Relaxed structures from a DFT study of a Ga vacancy near the interface of Al2O3 on GaN(0001)

They can include metastable forms and reference structures, such as a clean host or a free molecule. Learned potentials proposed many of the starting structures, and made any amorphous part.

A periodic cell (Al52Ga74H4N75O79, charge +2, net moment 3 μB), relaxed in r2SCAN:
284
Lattice="11.4785 0 0 -0.4415 11.47 0 -0.3313 -0.3754 23.6772" pbc="T T T"
N 7.864 5.508 0.044
N 0.794 10.101 0.035
N 8.742 2.468 0.114
N 2.529 4.015 0.071
N 10.956 4.795 0.126
N 6.537 0.184 0.224
N 0.334 1.7 0.187
N 4.748 6.275 0.166
N 1.683 7.074 0.248
N 6.96 8.562 0.15
N 3.904 9.377 0.189
N 10.047 7.843 0.293
N 9.153 10.899 0.284
Ga 5.16 1.495 0.661
Ga 2.156 2.208 0.686
Ga 7.357 3.75 0.671
Ga 4.311 4.482 0.746
Ga 2.544 10.641 0.732
Ga 8.295 0.743 0.841
Ga 10.473 3.022 0.765
Ga 1.226 5.254 0.79
Ga 9.577 6.015 0.798
Ga 6.554 6.759 0.768
Ga 3.481 7.583 0.807
Ga 0.342 8.37 0.825
Ga 5.67 9.841 0.816
Ga 10.963 11.35 0.787
Ga 8.68 9.093 0.875
N 5.179 1.462 2.654
N 2.104 2.225 2.66
N 10.491 2.994 2.719
N 7.385 3.747 2.674
N 4.299 4.508 2.712
N 1.22 5.282 2.737
N 6.52 6.804 2.733
N 3.43 7.577 2.747
N 2.533 10.641 2.706
N 10.943 11.394 2.739
N 8.273 0.71 2.773
N 9.602 6.032 2.751
N 0.346 8.348 2.768
N 8.71 9.106 2.802
N 5.641 9.873 2.757
Ga 3.425 0.963 3.313
Ga 0.346 1.724 3.333
Ga 5.63 3.233 3.321
Ga 2.54 3.998 3.346
Ga 4.753 6.29 3.349
Ga 3.865 9.369 3.348
Ga 6.493 0.202 3.355
Ga 8.714 2.503 3.354
Ga 10.934 4.772 3.373
Ga 7.83 5.516 3.351
Ga 1.669 7.059 3.374
Ga 10.044 7.819 3.367
Ga 6.943 8.584 3.395
Ga 0.786 10.132 3.372
Ga 9.16 10.9 3.372
N 6.489 0.198 5.315
N 3.406 0.968 5.278
N 0.334 1.728 5.299
N 8.72 2.489 5.319
N 5.624 3.244 5.291
N 2.523 4.012 5.315
N 10.928 4.78 5.336
N 7.831 5.537 5.312
N 4.74 6.314 5.313
N 1.652 7.065 5.331
N 10.041 7.829 5.325
N 6.944 8.607 5.348
N 3.852 9.368 5.307
N 0.765 10.131 5.35
N 9.154 10.897 5.329
Ga 11.363 -0.053 5.917
Ga 8.258 0.703 5.934
Ga 5.163 1.471 5.933
Ga 2.093 2.229 5.944
Ga 10.485 2.995 5.945
Ga 7.386 3.758 5.935
Ga 4.299 4.523 5.912
Ga 6.511 6.813 5.941
Ga 3.414 7.588 5.944
Ga 0.325 8.342 5.933
Ga 8.723 9.106 5.949
Ga 2.536 10.655 5.902
Ga 1.209 5.288 5.974
Ga 9.591 6.048 5.95
Ga 5.611 9.886 5.951
N 11.193 0.115 7.85
N 2.732 10.726 7.827
N 8.238 0.696 7.901
N 5.141 1.478 7.894
N 2.085 2.241 7.922
N 10.477 3.004 7.917
N 7.386 3.759 7.894
N 4.294 4.539 7.865
N 9.574 6.047 7.914
N 6.516 6.831 7.896
N 3.4 7.596 7.913
N 0.266 8.123 7.868
N 8.732 9.1 7.914
N 5.602 9.896 7.919
N 1.195 5.291 7.964
Ga 8.703 2.476 8.521
Ga 5.609 3.263 8.497
Ga 2.561 4.02 8.535
Ga 4.749 6.319 8.488
Ga 6.948 8.623 8.513
Ga 9.099 10.878 8.543
Ga 6.461 0.225 8.553
Ga 3.389 0.994 8.611
Ga 0.341 1.778 8.582
Ga 10.879 4.793 8.571
Ga 7.811 5.541 8.55
Ga 1.684 7.07 8.617
Ga 9.999 7.807 8.616
Ga 3.844 9.355 8.574
N 5.595 3.266 10.425
N 4.749 6.349 10.415
N 6.43 0.267 10.509
N 8.706 2.464 10.463
N 2.58 4.008 10.498
N 10.851 4.777 10.549
N 7.788 5.54 10.516
N 6.971 8.683 10.451
N 3.781 9.402 10.519
N 9.151 10.889 10.492
N 3.34 0.925 10.563
N 0.325 1.722 10.566
N 1.658 7.076 10.603
N 10.044 7.768 10.565
Ga 7.354 3.73 11.046
Ga 1.198 5.23 11.022
Ga 11.29 -0.031 11.072
Ga 10.42 2.983 11.134
Ga 4.359 4.58 11.076
Ga 6.489 6.876 11.062
Ga 3.467 7.599 11.134
Ga 8.751 9.115 11.134
Ga 5.612 9.93 11.059
Ga 8.213 0.704 11.17
Ga 5.102 1.551 11.189
Ga 2.108 2.258 11.206
Ga 9.497 6.015 11.29
Ga 0.265 8.152 11.41
Ga 2.567 10.654 11.359
N 0.673 10.075 11.476
H 8.315 0.575 12.694
O 1.082 4.999 12.845
O 6.615 7.362 12.825
O 0.066 10.622 12.81
O 7.293 3.353 12.862
O 4.777 4.787 12.908
O 3.898 7.506 12.919
O 5.416 9.951 12.884
O 4.725 1.993 12.953
O 1.824 2.441 13.026
O 9.144 8.937 12.95
O 10.362 2.987 13.056
O 9.053 6.114 13.157
O 2.689 10.858 13.216
O 0.213 7.772 13.283
Al 8.158 7.645 13.67
Al 5.595 3.327 13.759
Al 0.481 3.545 13.792
Al 5.351 8.327 13.828
Al 8.695 2.89 13.885
Al 4.044 6.048 13.938
Al 0.853 6.294 14.015
Al 4.303 10.815 13.975
Al 10.574 9.016 14.237
Al 1.262 11.158 14.391
Al 2.867 2.411 14.495
O 8.617 1.3 14.715
O 2.458 6.15 14.776
O -0.293 5.16 14.851
O 7.01 8.582 14.852
O 5.492 0.509 15.019
O 0.353 0.744 14.954
O 4.12 3.616 15.01
Al 9.346 5.697 14.953
O 4.356 9.382 15.012
O 5.124 6.823 15.063
O 9.68 7.597 15.143
O 6.647 2.974 15.224
O 8.968 3.981 15.19
O 0.698 9.63 15.229
O 9.459 10.221 15.19
Al 10.116 0.491 15.323
O 2.967 0.799 15.317
O 1.359 3.11 15.331
Al 7.006 1.172 15.598
O 7.555 5.924 15.663
Al 7.975 9.62 15.952
Al 6.524 7.293 16.154
Al 7.462 4.201 16.308
Al 4.471 0.86 16.542
Al 2.442 6.499 16.517
O 7.249 11.078 16.532
Al 0.651 1.954 16.589
Al 4.342 3.972 16.746
Al -0.137 5.058 16.659
Al 4.102 9.151 16.7
O 10.358 1.452 16.76
O 0.744 6.535 16.824
O 2.604 8.226 16.812
Al 0.98 9.071 16.904
O 9.743 5.798 16.965
Al 9.622 7.58 17.091
O 7.978 8.256 17.092
O 6.153 1.431 17.214
O 3.831 2.39 17.338
O 5.929 4.531 17.376
O 3.222 5.219 17.43
O 5.342 8.025 17.366
O 10.762 8.901 17.436
O 0.029 3.539 17.504
O 3.981 10.754 17.465
O 8.518 3.793 17.778
O 1.48 1.299 18.015
Al 9.601 2.439 17.993
Al 7.161 0.353 18.072
O 1.556 9.831 18.472
O 8.534 1.163 18.709
Al 9.074 5.322 18.71
O 9.702 7.199 18.997
Al 3.41 2.35 19.058
Al 5.078 7.67 19.087
Al 10.28 9.317 19.128
Al 1.537 -0.025 19.175
Al 5.916 4.651 19.21
O 5.915 10.791 19.248
O -0.624 11.015 19.324
Al 0.331 3.457 19.386
O 2.162 3.65 19.361
O 10.734 4.953 19.434
Al 2.927 5.321 19.382
O 4.653 6.003 19.431
O 1.669 6.64 19.435
O 3.748 8.81 19.413
O 8.683 10.114 19.35
Al 4.099 10.653 19.37
O 10.586 2.184 19.481
O 3.397 0.608 19.587
Al 9.873 0.501 19.683
O 4.872 3.273 19.701
O 7.554 5.206 19.711
Al 1.944 8.442 19.66
Al -0.194 6.661 19.827
O 6.509 8.091 19.945
Al 7.118 9.685 19.873
O 0.111 8.493 20.082
O 1.589 -0.281 21.127
O 0.539 3.621 21.308
O 3.045 5.143 21.298
O 3.979 10.624 21.319
O 9.327 0.636 21.41
O 6.742 2.075 21.358
O 3.416 2.292 21.524
O 5.818 4.785 21.545
O 2.04 8.648 21.474
Al 5.268 2.95 21.585
O 8.97 3.859 21.581
O 10.78 6.313 21.558
O 7.242 9.764 21.64
Al 3.164 0.46 21.671
Al 7.613 5.14 21.661
O 8.027 6.927 21.731
O 4.829 7.65 21.738
O 10.029 9.27 21.74
Al 0.476 9.602 21.763
Al 8.357 2.137 21.904
Al 2.239 3.646 21.86
Al 10.614 4.516 21.923
Al 6.634 8.073 21.891
Al 4.481 5.903 21.98
Al 3.664 9.009 22.013
Al 9.634 7.532 22.143
Al 8.765 10.484 22.142
H -0.024 1.303 22.843
H 6.244 -0.22 22.879
H 1.347 6.728 22.905
N 3.092 0.525 23.644
N 5.261 2.878 23.65

A periodic cell (Al52Ga74H4N75O79, net moment 1 μB), relaxed in r2SCAN:
284
Lattice="11.4785 0 0 -0.4415 11.47 0 -0.3313 -0.3754 23.6772" pbc="T T T"
N 7.867 5.508 0.041
N 0.793 10.103 0.035
N 8.745 2.466 0.123
N 2.527 4.014 0.081
N 10.957 4.794 0.132
N 6.542 0.186 0.233
N 0.333 1.699 0.196
N 4.749 6.276 0.166
N 1.682 7.077 0.248
N 6.966 8.565 0.155
N 3.905 9.379 0.192
N 10.048 7.847 0.293
N 9.157 10.901 0.285
Ga 5.159 1.496 0.674
Ga 2.152 2.205 0.711
Ga 7.358 3.751 0.681
Ga 10.477 3.019 0.789
Ga 4.311 4.482 0.756
Ga 1.226 5.259 0.805
Ga 9.578 6.019 0.809
Ga 6.556 6.761 0.777
Ga 3.479 7.584 0.818
Ga 0.343 8.375 0.841
Ga 5.67 9.841 0.828
Ga 2.54 10.639 0.751
Ga 10.965 11.35 0.81
Ga 8.302 0.739 0.864
Ga 8.687 9.098 0.897
N 5.174 1.462 2.657
N 2.091 2.222 2.679
N 10.494 2.99 2.737
N 7.381 3.751 2.674
N 4.295 4.509 2.713
N 1.217 5.289 2.74
N 6.518 6.806 2.733
N 3.425 7.579 2.749
N 2.522 10.639 2.713
N 10.941 11.394 2.749
N 8.278 0.705 2.791
N 9.6 6.038 2.753
N 0.344 8.357 2.771
N 8.713 9.116 2.819
N 5.636 9.873 2.759
Ga 3.418 0.958 3.332
Ga 5.625 3.234 3.335
Ga 6.489 0.201 3.369
Ga 0.336 1.706 3.393
Ga 8.709 2.506 3.369
Ga 2.532 4.002 3.361
Ga 10.932 4.777 3.389
Ga 7.829 5.521 3.367
Ga 4.748 6.294 3.362
Ga 1.659 7.07 3.405
Ga 10.052 7.825 3.401
Ga 6.942 8.589 3.409
Ga 3.856 9.371 3.366
Ga 0.772 10.134 3.429
Ga 9.178 10.906 3.435
N 6.477 0.198 5.316
N 3.399 0.963 5.282
N 8.702 2.499 5.317
N 5.613 3.244 5.295
N 2.514 4.017 5.315
N 10.92 4.788 5.335
N 7.824 5.542 5.316
N 4.733 6.313 5.315
N 1.642 7.072 5.34
N 10.045 7.837 5.336
N 6.931 8.611 5.349
N 3.844 9.368 5.312
N 0.315 1.7 5.357
N 0.751 10.134 5.372
N 9.175 10.911 5.389
Ga 8.246 0.711 5.947
Ga 5.149 1.469 5.95
Ga 4.288 4.524 5.925
Ga 2.513 10.646 5.931
Ga 2.085 2.231 5.951
Ga 10.469 3.005 5.953
Ga 7.373 3.765 5.953
Ga 1.198 5.3 5.998
Ga 9.588 6.064 5.976
Ga 6.502 6.817 5.954
Ga 3.399 7.588 5.96
Ga 8.719 9.102 5.963
Ga 5.597 9.887 5.971
Ga 11.389 -0.086 6.141
Ga 0.325 8.351 6.065
N 2.708 10.716 7.836
N 8.175 0.724 7.892
N 5.106 1.483 7.903
N 2.075 2.252 7.907
N 10.43 3.062 7.899
N 7.356 3.768 7.904
N 4.283 4.539 7.871
N 9.547 6.072 7.923
N 6.494 6.833 7.9
N 3.386 7.586 7.916
N 0.306 8.278 7.946
N 8.704 9.099 7.903
N 5.578 9.896 7.932
N 1.19 5.282 7.971
N 11.286 0.026 8.107
Ga 0.29 1.817 8.501
Ga 8.685 2.485 8.518
Ga 5.587 3.259 8.508
Ga 2.54 4.024 8.53
Ga 7.805 5.553 8.549
Ga 4.726 6.323 8.491
Ga 6.941 8.626 8.515
Ga 9.059 10.904 8.471
Ga 6.425 0.232 8.565
Ga 3.348 0.981 8.599
Ga 10.861 4.825 8.564
Ga 1.608 7.121 8.584
Ga 10.075 7.855 8.574
Ga 3.804 9.347 8.574
Ga -0.1 -0.13 10.446
N 5.576 3.257 10.445
N 4.737 6.347 10.419
N 9.099 10.884 10.429
N 6.404 0.274 10.531
N 0.314 1.745 10.491
N 8.693 2.462 10.463
N 2.572 4.005 10.495
N 7.772 5.535 10.52
N 10.029 7.766 10.549
N 6.949 8.678 10.453
N 3.754 9.399 10.526
N 3.316 0.916 10.56
N 10.839 4.771 10.552
N 1.647 7.069 10.604
Ga 7.347 3.723 11.042
Ga 1.187 5.231 11.004
Ga 5.59 9.928 11.05
Ga 10.426 2.952 11.111
Ga 4.34 4.581 11.072
Ga 6.478 6.876 11.057
Ga 3.443 7.592 11.129
Ga 8.751 9.13 11.095
Ga 8.23 0.684 11.157
Ga 5.06 1.548 11.205
Ga 2.06 2.244 11.155
Ga 9.493 6.022 11.262
Ga 2.514 10.642 11.345
Ga 0.254 8.166 11.362
N 0.577 10.122 11.528
H 8.286 0.585 12.687
O 1.11 4.972 12.84
O 6.612 7.345 12.828
O 7.288 3.346 12.869
O 4.786 4.804 12.905
O 3.893 7.499 12.923
O 9.132 8.94 12.922
O 5.417 9.932 12.884
O 0.085 10.485 12.907
O 4.644 2.043 12.994
O 1.82 2.402 12.991
O 10.38 2.985 13.052
O 9.048 6.111 13.148
O 0.219 7.75 13.248
O 2.705 10.852 13.195
Al 8.168 7.651 13.641
Al 5.605 3.357 13.761
Al 0.521 3.506 13.764
Al 5.351 8.313 13.814
Al 8.722 2.893 13.863
Al 4.037 6.045 13.945
Al 0.856 6.281 13.978
Al 4.304 10.793 13.97
Al 10.62 9.064 14.126
Al 1.265 11.128 14.348
Al 2.956 2.381 14.39
O 8.641 1.316 14.718
O 2.446 6.162 14.786
O 7.017 8.579 14.844
O -0.286 5.179 14.851
Al 9.355 5.708 14.929
O 5.525 0.492 14.991
O 0.396 0.74 14.975
O 4.131 3.652 15.003
O 4.353 9.367 15.014
O 5.124 6.82 15.07
O 9.693 7.609 15.124
O 6.643 2.974 15.235
O 8.97 3.99 15.175
O 0.743 9.626 15.249
O 9.489 10.227 15.155
Al 10.148 0.492 15.297
O 3.01 0.792 15.288
O 1.409 3.098 15.3
Al 7.027 1.17 15.581
O 7.557 5.922 15.676
Al 8.012 9.616 15.915
Al 6.536 7.3 16.142
Al 7.475 4.2 16.303
Al 4.487 0.85 16.512
Al 0.695 1.935 16.546
Al 2.433 6.484 16.527
O 7.276 11.067 16.513
Al -0.141 5.046 16.647
Al 4.355 3.971 16.736
Al 4.105 9.137 16.699
O 10.389 1.432 16.752
O 2.609 8.209 16.843
O 0.752 6.495 16.898
Al 0.998 9.088 16.909
O 9.745 5.802 16.964
Al 9.645 7.588 17.052
O 8.001 8.268 17.08
O 6.168 1.407 17.198
O 3.857 2.382 17.321
O 5.94 4.52 17.385
O 3.241 5.216 17.438
O 5.358 8.027 17.368
O 10.782 8.901 17.439
O 0.025 3.522 17.487
O 3.989 10.747 17.457
O 8.538 3.785 17.77
Al 7.187 0.336 18.049
O 1.509 1.309 18.016
Al 9.638 2.437 17.969
O 1.574 9.838 18.484
O 8.553 1.16 18.689
Al 9.083 5.326 18.696
Al 3.398 2.34 19.025
O 9.714 7.209 18.996
Al 5.089 7.668 19.085
Al 10.282 9.3 19.126
Al 1.544 -0.022 19.178
Al 5.921 4.643 19.212
O 5.927 10.792 19.239
O 2.164 3.649 19.348
O -0.616 11.008 19.32
Al 0.338 3.458 19.375
O 10.743 4.952 19.422
Al 2.94 5.314 19.383
O 4.664 6.003 19.437
O 3.762 8.811 19.417
O 8.69 10.113 19.352
Al 4.108 10.656 19.362
O 10.602 2.179 19.477
O 1.69 6.638 19.463
O 3.408 0.609 19.589
Al 9.881 0.499 19.676
O 4.86 3.271 19.7
O 7.564 5.201 19.708
Al 1.956 8.442 19.664
Al -0.183 6.658 19.819
O 6.516 8.091 19.949
Al 7.125 9.685 19.873
O 0.124 8.491 20.084
O 1.594 -0.275 21.129
O 0.547 3.625 21.306
O 3.057 5.129 21.302
O 3.987 10.628 21.321
O 9.329 0.636 21.404
O 6.747 2.081 21.358
O 3.416 2.288 21.539
O 5.825 4.784 21.539
O 2.049 8.658 21.476
Al 5.265 2.948 21.587
O 8.977 3.856 21.583
O 10.781 6.309 21.553
O 7.247 9.767 21.64
Al 3.168 0.461 21.682
Al 7.62 5.139 21.664
O 8.031 6.928 21.73
O 4.835 7.651 21.742
O 10.032 9.269 21.735
Al 0.482 9.605 21.768
Al 8.36 2.135 21.914
Al 2.242 3.641 21.875
Al 10.62 4.513 21.932
Al 6.64 8.076 21.9
Al 4.487 5.901 21.984
Al 3.672 9.013 22.021
Al 9.639 7.531 22.146
Al 8.771 10.486 22.146
H 6.253 -0.215 22.889
H -0.023 1.303 22.852
H 1.345 6.731 22.905
N 5.262 2.879 23.649
N 3.091 0.524 23.653

A periodic cell (Al52Ga74H4N75O79, charge +2, net moment 1 μB), relaxed in r2SCAN:
284
Lattice="11.4785 0 0 -0.4415 11.47 0 -0.3313 -0.3754 23.6772" pbc="T T T"
N 7.861 5.501 0.048
N 0.794 10.092 0.03
N 8.74 2.463 0.119
N 2.527 4.011 0.078
N 10.953 4.791 0.134
N 6.538 0.177 0.237
N 0.337 1.7 0.184
N 4.749 6.268 0.178
N 1.687 7.062 0.245
N 6.961 8.557 0.156
N 3.907 9.366 0.184
N 10.039 7.834 0.291
N 9.149 10.893 0.282
Ga 5.16 1.489 0.669
Ga 2.16 2.202 0.692
Ga 7.354 3.743 0.677
Ga 2.551 10.635 0.719
Ga 8.298 0.737 0.849
Ga 10.474 3.015 0.77
Ga 4.312 4.471 0.752
Ga 1.226 5.247 0.799
Ga 9.574 6.008 0.805
Ga 6.556 6.754 0.774
Ga 3.481 7.578 0.814
Ga 0.34 8.353 0.806
Ga 5.669 9.832 0.822
Ga 10.961 11.349 0.768
Ga 8.682 9.088 0.881
N 5.188 1.449 2.671
N 2.114 2.212 2.674
N 10.504 2.981 2.729
N 7.397 3.736 2.688
N 4.308 4.496 2.723
N 1.228 5.272 2.75
N 6.532 6.794 2.742
N 0.352 8.327 2.744
N 2.552 10.635 2.686
N 10.947 11.391 2.715
N 8.289 0.698 2.784
N 9.614 6.022 2.764
N 3.436 7.571 2.76
N 8.723 9.096 2.814
N 5.649 9.863 2.768
Ga 3.433 0.945 3.325
Ga 0.356 1.705 3.34
Ga 5.642 3.221 3.332
Ga 0.796 10.119 3.307
Ga 6.51 0.192 3.364
Ga 8.728 2.491 3.367
Ga 2.548 3.987 3.356
Ga 10.943 4.756 3.386
Ga 7.843 5.506 3.363
Ga 4.763 6.28 3.351
Ga 1.671 7.054 3.38
Ga 10.062 7.81 3.377
Ga 6.954 8.575 3.401
Ga 3.868 9.367 3.355
Ga 9.182 10.891 3.379
N 0.784 10.114 5.23
N 6.525 0.186 5.329
N 3.417 0.937 5.309
N 0.354 1.688 5.319
N 8.746 2.471 5.336
N 5.643 3.224 5.308
N 2.534 4 5.329
N 7.858 5.525 5.329
N 4.758 6.299 5.316
N 1.654 7.067 5.349
N 3.851 9.37 5.328
N 9.201 10.883 5.348
N 10.945 4.75 5.356
N 10.076 7.822 5.35
N 6.96 8.599 5.357
Ga 5.182 1.443 5.94
Ga 7.412 3.741 5.948
Ga 4.316 4.507 5.917
Ga 6.531 6.8 5.944
Ga 3.431 7.573 5.936
Ga 0.358 8.388 5.925
Ga 2.493 10.625 5.9
Ga -0.489 11.359 5.911
Ga 8.303 0.68 5.951
Ga 2.106 2.216 5.957
Ga 10.516 2.957 5.969
Ga 1.222 5.286 5.982
Ga 9.624 6.038 5.963
Ga 8.742 9.095 5.956
Ga 5.619 9.878 5.95
N 8.356 0.633 7.921
N 5.132 1.402 7.904
N 2.097 2.227 7.934
N 10.559 2.898 7.95
N 7.427 3.735 7.909
N 4.313 4.517 7.869
N 9.662 6.078 7.931
N 6.543 6.819 7.896
N 3.419 7.582 7.897
N 0.432 8.683 7.923
N 8.751 9.09 7.92
N 5.551 9.89 7.913
N 2.201 10.549 7.891
N -0.267 11.153 7.907
N 1.207 5.354 7.972
N 0.793 10.139 8.402
Ga 6.522 0.19 8.542
Ga 8.753 2.439 8.532
Ga 5.622 3.221 8.489
Ga 2.566 4.024 8.535
Ga 7.865 5.548 8.549
Ga 4.77 6.304 8.483
Ga 6.945 8.624 8.507
Ga 3.76 9.366 8.529
Ga 3.347 0.905 8.578
Ga 0.405 1.604 8.621
Ga 10.921 4.747 8.573
Ga 1.672 7.173 8.584
Ga 10.105 7.879 8.591
Ga 9.277 10.826 8.559
N 5.624 3.247 10.414
N 4.779 6.329 10.407
N 6.988 8.679 10.441
N 6.493 0.248 10.491
N 3.362 0.889 10.531
N 8.745 2.445 10.47
N 2.597 3.985 10.498
N 10.881 4.745 10.549
N 7.826 5.542 10.513
N 10.114 7.79 10.546
N 3.804 9.385 10.467
N 9.272 10.868 10.502
N 0.356 1.611 10.619
N 1.688 7.071 10.568
Ga 7.389 3.718 11.035
Ga 1.224 5.22 11.012
Ga 10.466 2.941 11.139
Ga 4.384 4.559 11.066
Ga 6.514 6.87 11.069
Ga 3.497 7.586 11.101
Ga 8.77 9.109 11.112
Ga 5.629 9.928 11.055
Ga 8.278 0.675 11.16
Ga 5.151 1.517 11.155
Ga 2.134 2.225 11.214
Ga 9.538 6.012 11.287
Ga 2.573 10.61 11.279
Ga 11.312 -0.087 11.398
Ga 0.33 8.158 11.394
H 8.393 0.529 12.685
O 7.31 3.338 12.847
O 1.097 5.025 12.837
O 6.594 7.392 12.824
O 4.776 1.922 12.918
O 4.785 4.77 12.902
O 3.888 7.511 12.89
O 9.093 8.948 12.924
O 5.318 10 12.86
O 1.831 2.442 13.032
O -0.182 10.648 13.021
O 10.39 2.986 13.063
O 9.052 6.13 13.133
O 2.564 10.824 13.123
O 0.225 7.802 13.24
Al 5.598 3.289 13.739
Al 8.143 7.663 13.677
Al 0.497 3.579 13.8
Al 5.308 8.386 13.817
Al 8.71 2.902 13.885
Al 4.056 6.06 13.912
Al 0.863 6.331 14.004
Al 4.185 10.9 13.962
Al 10.56 9.147 14.142
Al 1.153 11.134 14.352
Al 2.841 2.389 14.523
O 8.642 1.32 14.722
O -0.281 5.185 14.838
O 2.469 6.16 14.76
O 6.972 8.629 14.844
Al 9.351 5.73 14.932
O 5.531 0.497 15.013
O 4.127 3.574 14.983
O 4.279 9.429 14.98
O 0.391 0.774 15.129
O 5.101 6.863 15.05
O 9.653 7.632 15.103
O 3.035 0.727 15.215
O 6.662 2.98 15.206
O 8.969 4.017 15.172
O 0.687 9.611 15.228
O 9.438 10.253 15.2
O 1.368 3.122 15.342
Al 10.124 0.512 15.377
Al 7.027 1.182 15.597
O 7.54 5.955 15.636
Al 7.957 9.648 15.945
Al 6.508 7.324 16.134
Al 7.455 4.229 16.28
Al 4.504 0.851 16.519
Al 2.452 6.508 16.5
Al 0.626 1.989 16.634
O 7.263 11.109 16.555
Al 4.334 3.963 16.718
Al -0.137 5.097 16.653
Al 4.086 9.173 16.675
O 10.321 1.49 16.816
O 0.745 6.581 16.788
O 2.61 8.229 16.823
O 9.739 5.831 16.946
Al 0.967 9.046 16.889
Al 9.607 7.612 17.052
O 7.96 8.276 17.077
O 6.155 1.454 17.209
O 3.809 2.371 17.282
O 5.915 4.533 17.348
O 5.332 8.054 17.349
O 3.21 5.208 17.406
O 10.747 8.915 17.433
O 0.05 3.585 17.504
O 3.985 10.766 17.465
O 8.501 3.831 17.761
Al 9.538 2.462 18.033
Al 7.143 0.373 18.086
O 1.503 1.373 18.086
O 1.544 9.838 18.46
Al 9.055 5.36 18.701
O 8.494 1.189 18.759
Al 3.322 2.329 18.985
O 9.683 7.216 18.992
Al 5.07 7.678 19.068
Al 10.27 9.329 19.119
Al 1.534 -0.026 19.187
Al 5.89 4.642 19.185
O 5.905 10.798 19.253
O -0.632 11.035 19.308
Al 0.314 3.48 19.384
O 2.143 3.672 19.362
O 10.71 4.97 19.429
Al 2.921 5.325 19.378
O 4.642 6.009 19.406
O 1.656 6.644 19.423
O 3.742 8.815 19.419
O 8.677 10.13 19.357
Al 4.093 10.656 19.372
O 10.563 2.211 19.488
O 3.392 0.606 19.594
Al 1.937 8.447 19.648
Al 9.864 0.514 19.689
O 4.822 3.271 19.664
O 7.529 5.205 19.703
Al -0.21 6.672 19.825
O 6.498 8.096 19.937
Al 7.11 9.69 19.87
O 0.102 8.504 20.077
O 1.582 -0.284 21.128
O 0.53 3.634 21.311
O 3.036 5.152 21.301
O 3.974 10.623 21.324
O 9.324 0.638 21.418
O 6.73 2.083 21.352
O 3.407 2.294 21.545
O 5.799 4.774 21.54
O 2.034 8.642 21.467
Al 5.242 2.944 21.556
O 8.959 3.861 21.584
O 10.772 6.318 21.558
O 7.233 9.761 21.64
Al 3.162 0.463 21.669
Al 7.596 5.132 21.65
O 8.013 6.92 21.727
O 4.826 7.641 21.741
O 10.019 9.266 21.741
Al 0.472 9.594 21.758
Al 8.345 2.137 21.905
Al 2.232 3.65 21.86
Al 10.603 4.521 21.929
Al 6.626 8.07 21.889
Al 4.474 5.898 21.991
Al 3.66 9.001 22.004
Al 9.618 7.529 22.141
Al 8.756 10.481 22.139
H -0.016 1.317 22.839
H 6.245 -0.226 22.892
H 1.364 6.707 22.902
N 3.094 0.521 23.645
N 5.261 2.87 23.659
